Relaxed point defects in HfLu3N4 (R-3m)

Each is one defect in a periodic cell, named by the atoms that it adds and removes. Nearby atoms may have rearranged, and its site needn't be the most stable one. Unless it was free, the lattice is the bulk crystal's, which may come from another functional.

O in place of one N atom (Hf9Lu27N35O), relaxed in r2SCAN:
72
Lattice="9.8916 0 0 -4.9458 -8.5663 0 13.1887 7.6145 -10.8252" pbc="T T T"
Hf 13.189 1.904 -10.82
N 11.533 0.948 -9.565
N 14.843 0.948 -9.566
N 18.134 0.943 -9.566
N 13.188 3.814 -9.566
N 16.485 3.807 -9.577
N 19.782 3.807 -9.577
N 14.83 6.667 -9.566
N 18.134 6.662 -9.577
N 21.437 6.666 -9.566
Lu 9.922 0.017 -8.165
Lu 16.459 0.018 -8.164
Lu 13.19 5.678 -8.164
Lu 13.19 0.002 -8.138
Lu 11.542 2.856 -8.138
Lu 14.838 2.856 -8.137
Lu 18.136 2.857 -8.139
Lu 16.488 5.711 -8.139
Lu 19.783 5.711 -8.139
O 8.242 -0.952 -6.801
N 11.523 -0.952 -6.796
N 14.854 -0.952 -6.796
N 9.883 1.889 -6.796
N 13.189 1.904 -6.797
N 16.494 1.889 -6.796
N 11.548 4.773 -6.796
N 14.829 4.773 -6.796
N 18.134 4.759 -6.797
Lu 6.567 -1.92 -5.384
Lu 9.919 -1.92 -5.384
Lu 13.189 -1.903 -5.414
Lu 4.945 0.953 -5.411
Lu 8.243 0.983 -5.384
Lu 11.541 0.953 -5.411
Lu 9.892 3.807 -5.414
Lu 13.189 3.806 -5.411
Lu 16.485 3.807 -5.414
N 0.001 -5.71 -4.029
N 3.297 -5.719 -4.04
N 6.594 -5.71 -4.03
N 1.642 -2.851 -4.04
N 4.953 -2.851 -4.041
N 8.243 -2.846 -4.042
N 3.297 -0.001 -4.03
N 6.603 -0.005 -4.042
N 9.884 -0.004 -4.042
Lu -1.649 -6.663 -2.687
Lu 1.643 -6.661 -2.681
Lu 4.948 -6.662 -2.683
Lu -0.002 -3.813 -2.681
Lu 3.296 -3.808 -2.687
Lu 6.594 -3.812 -2.682
Lu 8.242 -0.952 -2.686
Lu 1.65 -0.95 -2.683
Lu 4.941 -0.95 -2.682
N 1.65 -4.758 -1.252
N 4.946 -4.758 -1.252
N 3.298 -1.904 -1.252
N -3.297 -7.615 -1.249
N 0.002 -7.615 -1.249
N 3.298 -7.614 -1.248
N -1.648 -4.757 -1.249
N 0.001 -1.903 -1.248
N 6.596 -1.903 -1.247
Hf 3.298 -5.707 -0.004
Hf 6.594 -5.708 -0.003
Hf 1.652 -2.857 -0.004
Hf 4.945 -2.856 -0.001
Hf 8.24 -2.857 -0.003
Hf 0 0 -0.001
Hf 3.3 -0.002 -0.003
Hf 6.592 -0.002 -0.003
